Relaxed structures from a DFT study of Mo(OH)Cl4 adsorbed on Si-terminated hexagonal MoSi2(10-11)

They can include metastable forms and reference structures, such as a clean host or a free molecule. Learned potentials proposed many of the starting structures, and made any amorphous part.

A slab (Cl4HMo19OSi42, net moment 1 μB), relaxed in rev-vdW-DF2 with the first 27 atoms held:
67
Lattice="10.3614 0 0 -1.1248 10.3002 0 0 0 22.5" pbc="T T F"
Si 4.466 0.665 6
Si 9.451 2.389 6.018
Si 7.545 4.098 6
Si 2.169 5.822 6.018
Si 0.262 7.532 6
Si 5.248 9.255 6.018
Si 1.502 1.751 6.596
Si 4.58 5.184 6.596
Si 7.659 8.617 6.596
Si 7.383 1.099 7.139
Mo 5.476 2.832 7.148
Si 0.1 4.532 7.139
Mo 8.555 6.265 7.148
Si 3.179 7.965 7.139
Mo 1.273 9.699 7.148
Mo 9.818 0.487 7.717
Mo 2.536 3.92 7.717
Mo 5.614 7.354 7.717
Si 3.408 1.566 8.296
Mo 8.417 3.292 8.287
Si 6.487 4.999 8.296
Mo 1.134 6.726 8.287
Si -0.796 8.433 8.296
Mo 4.213 10.159 8.287
Si 0.491 2.657 8.839
Si 3.57 6.09 8.839
Si 6.649 9.524 8.839
Si 1.388 0.366 9.362
Si 6.357 2.114 9.436
Si 4.466 3.789 9.392
Si 9.441 5.52 9.415
Si 7.543 7.237 9.37
Si 2.187 8.975 9.418
Si 8.713 1.482 10.053
Si 1.504 4.911 10.066
Si 4.575 8.322 10.057
Mo 2.36 2.541 10.537
Si 7.364 4.244 10.547
Mo 5.438 5.962 10.468
Si 0.113 7.663 10.47
Mo 8.495 9.406 10.554
Si 4.241 0.84 10.658
Mo 6.658 0.168 11.063
Mo 9.805 3.645 11.153
Mo 2.525 7.056 11.215
Mo 8.341 6.493 11.608
Mo 1.026 9.875 11.603
Si 0.224 1.275 11.746
Mo 5.381 3.074 11.701
Si 3.409 4.681 11.782
Si 6.404 8.122 11.816
Si 0.389 5.876 12.233
Si 3.45 9.273 12.274
Si 8.527 0.368 12.611
Si 7.858 2.88 12.606
Si -0.666 8.326 12.69
Si 1.456 3.591 12.849
Si 6.344 5.266 12.798
Si 4.563 6.838 12.828
Si 2.327 1.47 13.081
O 4.046 9.787 13.823
Mo 6.542 1.176 14.011
Cl 4.516 2.497 13.967
H 3.583 9.651 14.681
Cl 7.338 9.941 14.688
Cl 7.866 3.082 14.927
Cl 5.87 0.749 16.267

A slab (Cl4HMo19OSi42, net moment 0.4 μB), relaxed in rev-vdW-DF2 with the first 27 atoms held:
67
Lattice="10.3614 0 0 -1.1248 10.3002 0 0 0 22.5" pbc="T T F"
Si 4.466 0.665 6
Si 9.451 2.389 6.018
Si 7.545 4.098 6
Si 2.169 5.822 6.018
Si 0.262 7.532 6
Si 5.248 9.255 6.018
Si 1.502 1.751 6.596
Si 4.58 5.184 6.596
Si 7.659 8.617 6.596
Si 7.383 1.099 7.139
Mo 5.476 2.832 7.148
Si 0.1 4.532 7.139
Mo 8.555 6.265 7.148
Si 3.179 7.965 7.139
Mo 1.273 9.699 7.148
Mo 9.818 0.487 7.717
Mo 2.536 3.92 7.717
Mo 5.614 7.354 7.717
Si 3.408 1.566 8.296
Mo 8.417 3.292 8.287
Si 6.487 4.999 8.296
Mo 1.134 6.726 8.287
Si -0.796 8.433 8.296
Mo 4.213 10.159 8.287
Si 0.491 2.657 8.839
Si 3.57 6.09 8.839
Si 6.649 9.524 8.839
Si 1.39 0.367 9.367
Si 6.345 2.095 9.416
Si 4.464 3.809 9.387
Si 9.453 5.524 9.412
Si 7.545 7.236 9.382
Si 2.179 8.984 9.428
Si 8.755 1.459 10.055
Si 1.496 4.894 10.054
Si 4.555 8.35 10.085
Mo 2.348 2.544 10.466
Si 7.393 4.229 10.493
Si 0.097 7.683 10.473
Si 4.281 0.804 10.618
Mo 5.423 5.985 10.552
Mo 8.495 9.395 10.553
Mo 6.702 0.196 11.112
Mo 9.804 3.613 11.176
Mo 2.482 7.04 11.155
Mo 5.266 3.05 11.624
Mo 8.38 6.446 11.604
Mo 1.064 9.925 11.597
Si 0.34 1.269 11.825
Si 3.345 4.669 11.823
Si 6.518 8.133 11.87
Si 0.426 5.812 12.21
Si 7.67 2.41 12.296
Si 3.316 9.283 12.533
Si 8.663 0.197 12.685
Si 6.598 4.973 12.705
Si 4.447 7.091 12.651
Si -0.589 8.309 12.731
Si 3.221 1.731 12.811
Si 1.489 3.407 12.843
Mo 5.382 9.109 14.092
O 7.569 9.616 14.161
Cl 6.31 1.181 14.575
Cl 5.112 6.476 14.627
Cl 2.997 8.979 14.85
H 7.648 10.035 15.049
Cl 5.901 9.006 16.413

A slab (Cl4HMo19OSi42, net moment 0.7 μB), relaxed in rev-vdW-DF2 with the first 27 atoms held:
67
Lattice="10.3614 0 0 -1.1248 10.3002 0 0 0 22.5" pbc="T T F"
Si 4.466 0.665 6
Si 9.451 2.389 6.018
Si 7.545 4.098 6
Si 2.169 5.822 6.018
Si 0.262 7.532 6
Si 5.248 9.255 6.018
Si 1.502 1.751 6.596
Si 4.58 5.184 6.596
Si 7.659 8.617 6.596
Si 7.383 1.099 7.139
Mo 5.476 2.832 7.148
Si 0.1 4.532 7.139
Mo 8.555 6.265 7.148
Si 3.179 7.965 7.139
Mo 1.273 9.699 7.148
Mo 9.818 0.487 7.717
Mo 2.536 3.92 7.717
Mo 5.614 7.354 7.717
Si 3.408 1.566 8.296
Mo 8.417 3.292 8.287
Si 6.487 4.999 8.296
Mo 1.134 6.726 8.287
Si -0.796 8.433 8.296
Mo 4.213 10.159 8.287
Si 0.491 2.657 8.839
Si 3.57 6.09 8.839
Si 6.649 9.524 8.839
Si 1.39 0.378 9.377
Si 6.369 2.088 9.423
Si 4.488 3.786 9.388
Si 9.44 5.522 9.409
Si 7.551 7.235 9.359
Si 2.167 8.981 9.404
Si 8.756 1.469 10.029
Si 1.468 4.903 10.058
Si 4.561 8.33 10.053
Mo 5.428 5.977 10.474
Si 0.056 7.691 10.536
Mo 8.503 9.417 10.484
Si 4.276 0.857 10.645
Mo 2.381 2.574 10.578
Si 7.381 4.248 10.562
Mo 2.466 7.056 11.125
Mo 6.717 0.136 11.185
Mo 9.822 3.621 11.185
Mo 8.324 6.46 11.597
Mo 1.021 9.862 11.598
Mo 5.391 3.065 11.691
Si 3.471 4.732 11.664
Si 0.13 1.199 11.803
Si 6.446 8.083 11.812
Si 7.759 2.371 12.237
Si 0.345 5.9 12.198
Si 3.436 9.23 12.2
Si 4.37 6.748 12.772
Si 9.353 8.536 12.82
Si 1.341 3.473 12.901
Si 7.624 10.253 12.903
Si 6.685 5.003 12.962
Si 2.3 1.394 13.114
Cl 4.543 2.19 13.888
O 2.233 4.463 14.083
Mo 4.479 4.618 14.205
H 2.084 4.246 15.043
Cl 4.497 7.032 14.972
Cl 6.771 4.381 15.175
Cl 3.744 4.196 16.461
